Relaxed surfaces of Ti3CO2 (Fddd)

Miller indices refer to the conventional cell with roughly a = 6.1 Å, b = 8.6 Å, c = 18.3 Å. A slab's termination, or an adsorbate's site, needn't be the most stable one. Unless it was free, the lattice is the bulk crystal's, which may come from another functional.

A (010) slab with H added as an adsorbate (8 C, 1 H, 16 O and 24 Ti atoms), relaxed in RPBE with the first 24 atoms held:
49
Lattice="6.1877 0 0 -3.0938 9.206 0 0 0 21.4244" pbc="T T F"
C 2.298 0.781 5.999
C 2.342 3.822 5.999
O 5.374 0.726 6.19
O -0.734 3.877 6.19
O -0.746 6.924 6.181
O 2.293 6.885 6.181
Ti 0.919 2.31 6.307
Ti 3.722 2.293 6.307
Ti 0.913 5.232 6.349
Ti 3.813 5.281 6.334
Ti -2.266 8.528 6.334
Ti 0.634 8.577 6.349
Ti 2.282 0.701 8.24
Ti 2.358 3.902 8.24
Ti -0.919 6.912 8.323
Ti 2.466 6.897 8.323
Ti 5.481 0.7 8.445
O 0.791 2.3 8.4
O 3.849 2.303 8.4
Ti -0.84 3.903 8.445
O 0.774 5.41 8.42
C 3.873 5.361 8.382
C -2.326 8.448 8.382
O 0.773 8.399 8.42
O 2.323 0.796 10.52
C 5.424 0.763 10.543
C -0.781 3.839 10.542
O 2.32 3.817 10.533
Ti 3.933 5.286 10.467
O -0.761 6.904 10.512
O 2.301 6.887 10.535
Ti -2.388 8.501 10.48
Ti 0.633 2.325 10.594
Ti 4.019 2.301 10.593
Ti 0.717 5.292 10.665
Ti 0.818 8.497 10.68
Ti 2.467 0.637 12.587
Ti 5.361 0.667 12.59
Ti -0.737 3.927 12.595
Ti -0.642 6.933 12.605
Ti 2.163 6.899 12.626
O 0.798 2.324 12.694
O 3.87 2.253 12.682
O 3.801 5.328 12.689
O -2.283 8.491 12.736
Ti 2.169 3.973 12.842
C 0.737 5.397 12.894
C 0.79 8.428 12.916
H 2.305 3.78 14.588

A (010) slab with H added as an adsorbate (8 C, 1 H, 16 O and 24 Ti atoms), relaxed in RPBE with the first 24 atoms held:
49
Lattice="6.1877 0 0 -3.0938 9.206 0 0 0 21.4244" pbc="T T F"
C 2.298 0.781 5.999
C 2.342 3.822 5.999
O 5.374 0.726 6.19
O -0.734 3.877 6.19
O -0.746 6.924 6.181
O 2.293 6.885 6.181
Ti 0.919 2.31 6.307
Ti 3.722 2.293 6.307
Ti 0.913 5.232 6.349
Ti 3.813 5.281 6.334
Ti -2.266 8.528 6.334
Ti 0.634 8.577 6.349
Ti 2.282 0.701 8.24
Ti 2.358 3.902 8.24
Ti -0.919 6.912 8.323
Ti 2.466 6.897 8.323
Ti 5.481 0.7 8.445
O 0.791 2.3 8.4
O 3.849 2.303 8.4
Ti -0.84 3.903 8.445
O 0.774 5.41 8.42
C 3.873 5.361 8.382
C -2.326 8.448 8.382
O 0.773 8.399 8.42
O 2.318 0.772 10.488
O 2.322 3.83 10.488
Ti 3.963 5.307 10.488
O -0.751 6.904 10.528
O 2.297 6.903 10.529
Ti -2.417 8.501 10.488
C 5.411 0.765 10.581
Ti 0.625 2.295 10.554
Ti 4.015 2.307 10.554
C -0.77 3.837 10.58
Ti 0.726 5.304 10.676
Ti 0.821 8.504 10.676
Ti 2.412 0.608 12.547
O 3.659 2.259 12.549
Ti 2.226 3.993 12.547
O 0.98 2.34 12.55
Ti -0.629 6.896 12.624
Ti 2.175 6.912 12.624
Ti 5.298 0.783 12.683
Ti -0.659 3.819 12.683
O 3.84 5.321 12.738
O -2.294 8.486 12.738
C 0.763 5.37 12.912
C 0.782 8.438 12.912
H 5.413 2.302 14.109

A (010) slab with OH added as an adsorbate (8 C, 1 H, 17 O and 24 Ti atoms), relaxed in RPBE with the first 24 atoms held:
50
Lattice="6.1877 0 0 -3.0938 9.206 0 0 0 21.4244" pbc="T T F"
C 2.298 0.781 5.999
C 2.342 3.822 5.999
O 5.374 0.726 6.19
O -0.734 3.877 6.19
O -0.746 6.924 6.181
O 2.293 6.885 6.181
Ti 0.919 2.31 6.307
Ti 3.722 2.293 6.307
Ti 0.913 5.232 6.349
Ti 3.813 5.281 6.334
Ti -2.266 8.528 6.334
Ti 0.634 8.577 6.349
Ti 2.282 0.701 8.24
Ti 2.358 3.902 8.24
Ti -0.919 6.912 8.323
Ti 2.466 6.897 8.323
Ti 5.481 0.7 8.445
O 0.791 2.3 8.4
O 3.849 2.303 8.4
Ti -0.84 3.903 8.445
O 0.774 5.41 8.42
C 3.873 5.361 8.382
C -2.326 8.448 8.382
O 0.773 8.399 8.42
O 2.326 0.799 10.514
C 5.425 0.763 10.542
C -0.777 3.838 10.536
Ti 3.937 5.285 10.469
O -0.764 6.906 10.509
O 2.3 6.885 10.53
Ti -2.386 8.499 10.479
Ti 0.633 2.325 10.587
Ti 4.021 2.304 10.586
O 2.319 3.831 10.59
Ti 0.713 5.293 10.667
Ti 0.817 8.498 10.68
Ti 2.474 0.644 12.578
Ti 5.363 0.67 12.587
Ti -0.748 3.918 12.58
Ti -0.637 6.947 12.6
Ti 2.164 6.907 12.61
O 0.796 2.33 12.677
O 3.886 2.251 12.676
O 3.792 5.339 12.659
O -2.277 8.494 12.739
C 0.731 5.401 12.895
C 0.796 8.436 12.918
Ti 2.158 3.977 12.959
O 2.425 3.701 14.805
H 1.887 4.18 15.452

A (010) slab with OH added as an adsorbate (8 C, 1 H, 17 O and 24 Ti atoms), relaxed in RPBE with the first 24 atoms held:
50
Lattice="6.1877 0 0 -3.0938 9.206 0 0 0 21.4244" pbc="T T F"
C 2.298 0.781 5.999
C 2.342 3.822 5.999
O 5.374 0.726 6.19
O -0.734 3.877 6.19
O -0.746 6.924 6.181
O 2.293 6.885 6.181
Ti 0.919 2.31 6.307
Ti 3.722 2.293 6.307
Ti 0.913 5.232 6.349
Ti 3.813 5.281 6.334
Ti -2.266 8.528 6.334
Ti 0.634 8.577 6.349
Ti 2.282 0.701 8.24
Ti 2.358 3.902 8.24
Ti -0.919 6.912 8.323
Ti 2.466 6.897 8.323
Ti 5.481 0.7 8.445
O 0.791 2.3 8.4
O 3.849 2.303 8.4
Ti -0.84 3.903 8.445
O 0.774 5.41 8.42
C 3.873 5.361 8.382
C -2.326 8.448 8.382
O 0.773 8.399 8.42
O 2.313 0.766 10.48
Ti 0.617 2.295 10.547
O 2.327 3.835 10.476
Ti 3.972 5.308 10.491
O -0.749 6.905 10.523
O 2.298 6.905 10.522
Ti -2.424 8.5 10.485
C 5.407 0.763 10.589
Ti 4.021 2.308 10.561
C -0.765 3.84 10.59
Ti 0.736 5.308 10.671
Ti 0.814 8.503 10.676
Ti 2.392 0.603 12.533
O 3.619 2.241 12.546
O 1.002 2.373 12.525
Ti 2.257 4.005 12.525
Ti -0.631 6.886 12.618
Ti 2.185 6.923 12.618
Ti 5.276 0.762 12.708
Ti -0.594 3.828 12.705
O -2.311 8.484 12.739
O 3.86 5.331 12.751
C 0.783 5.377 12.905
C 0.773 8.437 12.914
O -0.691 2.235 14.296
H 4.711 2.249 14.866

A (010) slab (8 C, 16 O and 24 Ti atoms), relaxed in RPBE with the first 24 atoms held:
48
Lattice="6.1877 0 0 -3.0938 9.206 0 0 0 21.4244" pbc="T T F"
C 2.298 0.781 5.999
C 2.342 3.822 5.999
O 5.374 0.726 6.19
O -0.734 3.877 6.19
O -0.746 6.924 6.181
O 2.293 6.885 6.181
Ti 0.919 2.31 6.307
Ti 3.722 2.293 6.307
Ti 0.913 5.232 6.349
Ti 3.813 5.281 6.334
Ti -2.266 8.528 6.334
Ti 0.634 8.577 6.349
Ti 2.282 0.701 8.24
Ti 2.358 3.902 8.24
Ti -0.919 6.912 8.323
Ti 2.466 6.897 8.323
Ti 5.481 0.7 8.445
O 0.791 2.3 8.4
O 3.849 2.303 8.4
Ti -0.84 3.903 8.445
O 0.774 5.41 8.42
C 3.873 5.361 8.382
C -2.326 8.448 8.382
O 0.773 8.399 8.42
O 2.321 0.806 10.502
C 5.422 0.761 10.542
C -0.78 3.845 10.544
O 2.319 3.797 10.506
Ti 3.931 5.299 10.48
O -0.758 6.904 10.528
O 2.302 6.906 10.524
Ti -2.389 8.508 10.48
Ti 0.628 2.311 10.603
Ti 4.011 2.293 10.602
Ti 0.735 5.307 10.687
Ti 0.812 8.509 10.682
Ti 2.458 0.635 12.574
Ti 5.36 0.678 12.59
Ti -0.719 3.926 12.591
Ti 2.183 3.979 12.578
Ti -0.629 6.912 12.62
Ti 2.174 6.895 12.618
O 0.798 2.324 12.742
O 3.837 2.284 12.743
O 3.827 5.336 12.735
O -2.283 8.483 12.733
C 0.748 5.387 12.929
C 0.792 8.426 12.922

A (103) slab with H added as an adsorbate (16 C, 1 H, 32 O and 48 Ti atoms), relaxed in RPBE with the first 48 atoms held:
97
Lattice="8.7043 0 0 0 13.0727 0 0 0 21.448" pbc="T T F"
C 1.069 1.036 5.993
C 5.428 5.401 6.014
C 3.283 7.572 5.993
C 7.628 11.938 6.014
O 5.426 1.026 6.237
O 3.291 3.154 6.205
O 7.563 3.226 6.21
O 1.081 5.403 6.15
O 7.631 7.563 6.237
O 1.061 9.69 6.205
O 5.493 9.762 6.21
O 3.271 11.939 6.15
Ti 7.716 0.916 6.313
Ti 1.107 3.102 6.335
Ti 7.498 5.443 6.348
Ti 3.342 5.501 6.329
Ti 5.34 7.452 6.313
Ti 3.245 9.639 6.335
Ti 1.011 12.037 6.329
Ti 5.558 11.979 6.348
Ti 3.082 0.985 6.35
Ti 5.416 3.396 6.368
Ti 1.27 7.521 6.35
Ti 7.64 9.933 6.368
Ti 1.106 1.087 8.236
Ti 3.246 7.623 8.236
Ti 1.001 5.286 8.339
Ti 5.499 5.362 8.256
Ti 3.351 11.822 8.339
Ti 7.558 11.899 8.256
O 3.278 1.023 8.416
O 7.619 1.026 8.407
C 1.085 3.191 8.375
O 5.434 3.174 8.407
Ti 7.707 3.316 8.356
O 3.276 5.398 8.437
C 7.608 5.383 8.387
O 1.074 7.56 8.416
O 5.437 7.562 8.407
C 3.267 9.727 8.375
O 7.622 9.711 8.407
Ti 5.349 9.852 8.356
O 1.077 11.934 8.437
C 5.449 11.919 8.387
Ti 5.448 0.911 8.472
Ti 3.174 3.215 8.479
Ti 7.608 7.447 8.472
Ti 1.178 9.751 8.479
O 1.088 0.971 10.528
Ti 1.177 3.162 10.473
O 7.623 3.199 10.541
O 1.08 5.358 10.531
O 5.438 5.351 10.542
Ti 7.611 5.463 10.482
O 3.28 7.521 10.52
Ti 3.174 9.72 10.468
O 5.438 9.73 10.538
O 7.616 11.887 10.525
Ti 5.431 11.997 10.478
C 5.453 0.989 10.563
Ti 3.36 1.089 10.594
Ti 5.355 3.056 10.593
C 3.269 3.18 10.573
C 7.61 7.533 10.562
Ti 1.005 7.631 10.614
Ti 7.71 9.606 10.596
C 1.089 9.72 10.571
O 3.271 11.893 10.559
Ti 7.561 1.009 10.69
Ti 3.249 5.281 10.708
Ti 5.499 7.553 10.694
Ti 1.112 11.815 10.703
Ti 1.005 0.867 12.634
Ti 5.558 0.909 12.602
Ti 7.628 2.975 12.583
Ti 3.255 3.272 12.61
Ti 1.268 5.375 12.595
Ti 5.345 5.463 12.633
Ti 3.349 7.414 12.621
Ti 7.5 7.469 12.601
Ti 5.422 9.527 12.586
Ti 1.094 9.808 12.616
O 5.472 11.868 12.646
Ti 7.712 11.989 12.618
O 3.265 0.954 12.731
O 5.489 3.145 12.742
O 1.061 3.219 12.744
O 7.627 5.346 12.712
O 3.288 9.74 12.71
O 7.576 9.68 12.746
O 1.075 7.503 12.789
Ti 3.095 11.907 12.848
C 7.625 0.968 12.927
C 3.284 5.341 12.944
C 5.431 7.514 12.931
C 1.066 11.873 12.937
H 3.337 11.905 14.6

A (103) slab with H added as an adsorbate (16 C, 1 H, 32 O and 48 Ti atoms), relaxed in RPBE with the first 48 atoms held:
97
Lattice="8.7043 0 0 0 13.0727 0 0 0 21.448" pbc="T T F"
C 1.069 1.036 5.993
C 5.428 5.401 6.014
C 3.283 7.572 5.993
C 7.628 11.938 6.014
O 5.426 1.026 6.237
O 3.291 3.154 6.205
O 7.563 3.226 6.21
O 1.081 5.403 6.15
O 7.631 7.563 6.237
O 1.061 9.69 6.205
O 5.493 9.762 6.21
O 3.271 11.939 6.15
Ti 7.716 0.916 6.313
Ti 1.107 3.102 6.335
Ti 7.498 5.443 6.348
Ti 3.342 5.501 6.329
Ti 5.34 7.452 6.313
Ti 3.245 9.639 6.335
Ti 1.011 12.037 6.329
Ti 5.558 11.979 6.348
Ti 3.082 0.985 6.35
Ti 5.416 3.396 6.368
Ti 1.27 7.521 6.35
Ti 7.64 9.933 6.368
Ti 1.106 1.087 8.236
Ti 3.246 7.623 8.236
Ti 1.001 5.286 8.339
Ti 5.499 5.362 8.256
Ti 3.351 11.822 8.339
Ti 7.558 11.899 8.256
O 3.278 1.023 8.416
O 7.619 1.026 8.407
C 1.085 3.191 8.375
O 5.434 3.174 8.407
Ti 7.707 3.316 8.356
O 3.276 5.398 8.437
C 7.608 5.383 8.387
O 1.074 7.56 8.416
O 5.437 7.562 8.407
C 3.267 9.727 8.375
O 7.622 9.711 8.407
Ti 5.349 9.852 8.356
O 1.077 11.934 8.437
C 5.449 11.919 8.387
Ti 5.448 0.911 8.472
Ti 3.174 3.215 8.479
Ti 7.608 7.447 8.472
Ti 1.178 9.751 8.479
O 1.08 0.974 10.511
Ti 1.18 3.165 10.476
O 7.625 3.203 10.537
O 1.076 5.359 10.543
O 5.438 5.354 10.548
Ti 7.609 5.463 10.482
O 3.265 7.519 10.511
Ti 3.178 9.668 10.46
O 5.436 9.736 10.542
O 3.279 11.885 10.537
O 7.624 11.885 10.544
Ti 5.449 11.998 10.48
C 5.451 0.992 10.561
Ti 3.35 1.099 10.61
Ti 5.356 3.062 10.59
C 3.273 3.194 10.568
C 7.603 7.527 10.556
Ti 0.998 7.625 10.604
Ti 7.705 9.593 10.599
C 1.087 9.716 10.576
Ti 7.563 1.015 10.689
Ti 3.25 5.299 10.718
Ti 5.49 7.546 10.696
Ti 1.111 11.818 10.709
Ti 1.019 0.874 12.616
Ti 5.566 0.926 12.598
Ti 7.64 2.977 12.578
Ti 3.266 3.255 12.608
Ti 1.289 5.354 12.61
Ti 5.359 5.443 12.643
Ti 7.515 7.458 12.594
Ti 5.44 9.502 12.592
Ti 1.129 9.802 12.619
Ti 3.093 11.919 12.593
Ti 7.726 11.992 12.635
O 5.497 3.141 12.744
O 7.629 5.337 12.704
O 1.077 7.476 12.714
O 7.575 9.673 12.748
O 3.316 9.784 12.678
O 5.444 11.89 12.707
O 3.287 0.969 12.797
O 1.07 3.213 12.756
C 7.637 0.969 12.927
Ti 3.342 7.413 12.901
C 5.446 7.497 12.921
C 1.081 11.874 12.946
C 3.3 5.32 12.95
H 3.075 7.725 14.627

A (103) slab with OH added as an adsorbate (16 C, 1 H, 33 O and 48 Ti atoms), relaxed in RPBE with the first 48 atoms held:
98
Lattice="8.7043 0 0 0 13.0727 0 0 0 21.448" pbc="T T F"
C 1.069 1.036 5.993
C 5.428 5.401 6.014
C 3.283 7.572 5.993
C 7.628 11.938 6.014
O 5.426 1.026 6.237
O 3.291 3.154 6.205
O 7.563 3.226 6.21
O 1.081 5.403 6.15
O 7.631 7.563 6.237
O 1.061 9.69 6.205
O 5.493 9.762 6.21
O 3.271 11.939 6.15
Ti 7.716 0.916 6.313
Ti 1.107 3.102 6.335
Ti 7.498 5.443 6.348
Ti 3.342 5.501 6.329
Ti 5.34 7.452 6.313
Ti 3.245 9.639 6.335
Ti 1.011 12.037 6.329
Ti 5.558 11.979 6.348
Ti 3.082 0.985 6.35
Ti 5.416 3.396 6.368
Ti 1.27 7.521 6.35
Ti 7.64 9.933 6.368
Ti 1.106 1.087 8.236
Ti 3.246 7.623 8.236
Ti 1.001 5.286 8.339
Ti 5.499 5.362 8.256
Ti 3.351 11.822 8.339
Ti 7.558 11.899 8.256
O 3.278 1.023 8.416
O 7.619 1.026 8.407
C 1.085 3.191 8.375
O 5.434 3.174 8.407
Ti 7.707 3.316 8.356
O 3.276 5.398 8.437
C 7.608 5.383 8.387
O 1.074 7.56 8.416
O 5.437 7.562 8.407
C 3.267 9.727 8.375
O 7.622 9.711 8.407
Ti 5.349 9.852 8.356
O 1.077 11.934 8.437
C 5.449 11.919 8.387
Ti 5.448 0.911 8.472
Ti 3.174 3.215 8.479
Ti 7.608 7.447 8.472
Ti 1.178 9.751 8.479
O 1.097 0.965 10.521
Ti 1.177 3.161 10.475
O 7.623 3.2 10.538
O 5.439 5.349 10.541
O 1.082 5.358 10.528
Ti 7.612 5.461 10.482
O 3.282 7.522 10.52
Ti 3.175 9.716 10.466
O 5.44 9.727 10.536
O 7.616 11.886 10.52
Ti 5.431 11.995 10.479
C 5.458 0.989 10.561
Ti 3.363 1.091 10.587
Ti 5.357 3.056 10.592
C 3.27 3.18 10.573
C 7.612 7.532 10.562
Ti 1.009 7.63 10.613
Ti 7.713 9.608 10.597
C 1.092 9.718 10.567
O 3.275 11.885 10.62
Ti 7.566 1.008 10.688
Ti 3.25 5.281 10.707
Ti 5.5 7.55 10.694
Ti 1.112 11.81 10.704
Ti 1.006 0.874 12.618
Ti 5.564 0.905 12.597
Ti 7.63 2.978 12.579
Ti 3.258 3.277 12.61
Ti 1.267 5.375 12.591
Ti 5.347 5.461 12.632
Ti 3.352 7.411 12.621
Ti 7.502 7.467 12.6
Ti 5.43 9.525 12.582
Ti 1.092 9.794 12.607
O 5.5 11.869 12.642
Ti 7.715 11.994 12.614
O 3.262 0.947 12.708
O 5.489 3.146 12.741
O 1.064 3.218 12.745
O 7.63 5.343 12.714
O 3.287 9.728 12.685
O 7.578 9.674 12.748
O 1.075 7.506 12.792
C 7.629 0.973 12.926
C 3.284 5.341 12.945
C 5.433 7.513 12.932
C 1.072 11.873 12.939
Ti 3.094 11.904 12.958
O 3.483 11.878 14.81
H 2.755 11.888 15.448

A (103) slab with OH added as an adsorbate (16 C, 1 H, 33 O and 48 Ti atoms), relaxed in RPBE with the first 48 atoms held:
98
Lattice="8.7043 0 0 0 13.0727 0 0 0 21.448" pbc="T T F"
C 1.069 1.036 5.993
C 5.428 5.401 6.014
C 3.283 7.572 5.993
C 7.628 11.938 6.014
O 5.426 1.026 6.237
O 3.291 3.154 6.205
O 7.563 3.226 6.21
O 1.081 5.403 6.15
O 7.631 7.563 6.237
O 1.061 9.69 6.205
O 5.493 9.762 6.21
O 3.271 11.939 6.15
Ti 7.716 0.916 6.313
Ti 1.107 3.102 6.335
Ti 7.498 5.443 6.348
Ti 3.342 5.501 6.329
Ti 5.34 7.452 6.313
Ti 3.245 9.639 6.335
Ti 1.011 12.037 6.329
Ti 5.558 11.979 6.348
Ti 3.082 0.985 6.35
Ti 5.416 3.396 6.368
Ti 1.27 7.521 6.35
Ti 7.64 9.933 6.368
Ti 1.106 1.087 8.236
Ti 3.246 7.623 8.236
Ti 1.001 5.286 8.339
Ti 5.499 5.362 8.256
Ti 3.351 11.822 8.339
Ti 7.558 11.899 8.256
O 3.278 1.023 8.416
O 7.619 1.026 8.407
C 1.085 3.191 8.375
O 5.434 3.174 8.407
Ti 7.707 3.316 8.356
O 3.276 5.398 8.437
C 7.608 5.383 8.387
O 1.074 7.56 8.416
O 5.437 7.562 8.407
C 3.267 9.727 8.375
O 7.622 9.711 8.407
Ti 5.349 9.852 8.356
O 1.077 11.934 8.437
C 5.449 11.919 8.387
Ti 5.448 0.911 8.472
Ti 3.174 3.215 8.479
Ti 7.608 7.447 8.472
Ti 1.178 9.751 8.479
Ti 1.172 3.147 10.463
O 7.596 3.2 10.535
O 5.424 5.345 10.548
O 1.079 5.371 10.507
Ti 7.598 5.465 10.48
O 3.277 7.514 10.503
Ti 3.173 9.686 10.463
O 5.429 9.736 10.529
O 3.289 11.877 10.537
O 7.634 11.896 10.549
Ti 5.468 11.995 10.474
O 1.101 0.981 10.594
C 5.468 0.996 10.551
Ti 3.376 1.1 10.582
Ti 5.322 3.068 10.625
C 3.248 3.175 10.634
C 7.603 7.534 10.558
Ti 1.002 7.639 10.597
Ti 7.7 9.603 10.585
C 1.08 9.727 10.567
Ti 7.577 1.013 10.709
Ti 3.237 5.273 10.709
Ti 5.49 7.55 10.684
Ti 1.109 11.826 10.72
O 3.385 0.757 12.597
Ti 5.574 0.908 12.586
Ti 7.579 2.982 12.58
O 0.888 3.455 12.574
Ti 1.215 5.462 12.56
Ti 5.309 5.459 12.64
Ti 3.325 7.419 12.61
Ti 7.472 7.473 12.596
Ti 5.433 9.515 12.568
Ti 1.07 9.785 12.607
Ti 3.09 11.825 12.586
Ti 7.725 11.997 12.649
Ti 3.08 3.268 12.739
O 7.573 5.396 12.714
O 3.295 9.723 12.749
O 7.566 9.684 12.743
O 5.479 11.847 12.69
Ti 1.102 0.871 12.8
O 5.488 3.125 12.767
O 1.047 7.557 12.811
C 7.673 0.99 12.944
C 3.228 5.338 12.95
C 5.406 7.506 12.923
C 1.086 11.862 12.961
O 2.113 1.994 14.331
H 1.508 2.506 14.892

A (103) slab (16 C, 32 O and 48 Ti atoms), relaxed in RPBE with the first 48 atoms held:
96
Lattice="8.7043 0 0 0 13.0727 0 0 0 21.448" pbc="T T F"
C 1.069 1.036 5.993
C 5.428 5.401 6.014
C 3.283 7.572 5.993
C 7.628 11.938 6.014
O 5.426 1.026 6.237
O 3.291 3.154 6.205
O 7.563 3.226 6.21
O 1.081 5.403 6.15
O 7.631 7.563 6.237
O 1.061 9.69 6.205
O 5.493 9.762 6.21
O 3.271 11.939 6.15
Ti 7.716 0.916 6.313
Ti 1.107 3.102 6.335
Ti 7.498 5.443 6.348
Ti 3.342 5.501 6.329
Ti 5.34 7.452 6.313
Ti 3.245 9.639 6.335
Ti 1.011 12.037 6.329
Ti 5.558 11.979 6.348
Ti 3.082 0.985 6.35
Ti 5.416 3.396 6.368
Ti 1.27 7.521 6.35
Ti 7.64 9.933 6.368
Ti 1.106 1.087 8.236
Ti 3.246 7.623 8.236
Ti 1.001 5.286 8.339
Ti 5.499 5.362 8.256
Ti 3.351 11.822 8.339
Ti 7.558 11.899 8.256
O 3.278 1.023 8.416
O 7.619 1.026 8.407
C 1.085 3.191 8.375
O 5.434 3.174 8.407
Ti 7.707 3.316 8.356
O 3.276 5.398 8.437
C 7.608 5.383 8.387
O 1.074 7.56 8.416
O 5.437 7.562 8.407
C 3.267 9.727 8.375
O 7.622 9.711 8.407
Ti 5.349 9.852 8.356
O 1.077 11.934 8.437
C 5.449 11.919 8.387
Ti 5.448 0.911 8.472
Ti 3.174 3.215 8.479
Ti 7.608 7.447 8.472
Ti 1.178 9.751 8.479
O 1.075 0.98 10.508
Ti 1.173 3.163 10.472
O 7.618 3.204 10.537
O 1.077 5.355 10.529
O 5.437 5.353 10.542
Ti 7.61 5.464 10.48
O 3.277 7.516 10.509
Ti 3.179 9.699 10.472
O 5.438 9.74 10.538
O 3.275 11.891 10.53
O 7.619 11.889 10.542
Ti 5.447 12.001 10.481
C 5.447 0.994 10.562
Ti 3.347 1.089 10.613
Ti 5.349 3.063 10.592
C 3.265 3.186 10.573
C 7.609 7.53 10.562
Ti 1.005 7.625 10.613
Ti 7.707 9.598 10.591
C 1.088 9.723 10.573
Ti 7.557 1.019 10.691
Ti 3.246 5.291 10.708
Ti 5.499 7.555 10.692
Ti 1.106 11.828 10.708
Ti 1.011 0.879 12.616
Ti 5.555 0.936 12.6
Ti 7.637 2.984 12.578
Ti 3.246 3.274 12.61
Ti 1.265 5.389 12.594
Ti 5.34 5.462 12.634
Ti 3.342 7.417 12.616
Ti 7.501 7.472 12.601
Ti 5.419 9.52 12.578
Ti 1.106 9.811 12.611
Ti 3.085 11.927 12.595
Ti 7.716 11.998 12.634
O 1.062 3.225 12.746
O 5.491 3.151 12.741
O 7.63 5.35 12.714
O 7.564 9.688 12.74
O 3.288 9.761 12.746
O 5.426 11.886 12.713
O 3.274 0.977 12.804
O 1.077 7.514 12.803
C 7.628 0.977 12.932
C 3.28 5.343 12.948
C 5.429 7.513 12.933
C 1.071 11.879 12.949

A (010) slab with N added as an adsorbate (8 C, 1 N, 16 O and 24 Ti atoms), relaxed in RPBE with the first 24 atoms held:
49
Lattice="6.1877 0 0 -3.0938 9.206 0 0 0 21.4244" pbc="T T F"
C 2.298 0.781 5.999
C 2.342 3.822 5.999
O 5.374 0.726 6.19
O -0.734 3.877 6.19
O -0.746 6.924 6.181
O 2.293 6.885 6.181
Ti 0.919 2.31 6.307
Ti 3.722 2.293 6.307
Ti 0.913 5.232 6.349
Ti 3.813 5.281 6.334
Ti -2.266 8.528 6.334
Ti 0.634 8.577 6.349
Ti 2.282 0.701 8.24
Ti 2.358 3.902 8.24
Ti -0.919 6.912 8.323
Ti 2.466 6.897 8.323
Ti 5.481 0.7 8.445
O 0.791 2.3 8.4
O 3.849 2.303 8.4
Ti -0.84 3.903 8.445
O 0.774 5.41 8.42
C 3.873 5.361 8.382
C -2.326 8.448 8.382
O 0.773 8.399 8.42
O 2.312 0.811 10.499
C 5.412 0.76 10.544
C -0.764 3.849 10.528
O 2.337 3.816 10.533
Ti 3.934 5.285 10.457
O -0.753 6.899 10.508
O 2.307 6.902 10.546
Ti -2.407 8.498 10.481
Ti 0.625 2.314 10.616
Ti 4.003 2.308 10.591
Ti 0.749 5.318 10.747
Ti 0.796 8.507 10.68
Ti 2.411 0.649 12.574
Ti 5.333 0.675 12.595
Ti -0.823 3.891 12.57
O 3.883 5.339 12.58
Ti -0.71 6.943 12.596
O 3.786 2.309 12.72
Ti 2.147 3.965 12.732
Ti 2.129 6.86 12.738
O -2.34 8.46 12.724
O 0.771 2.298 12.777
C 0.743 8.43 12.909
C 0.573 5.375 13.116
N 1.676 5.347 13.991
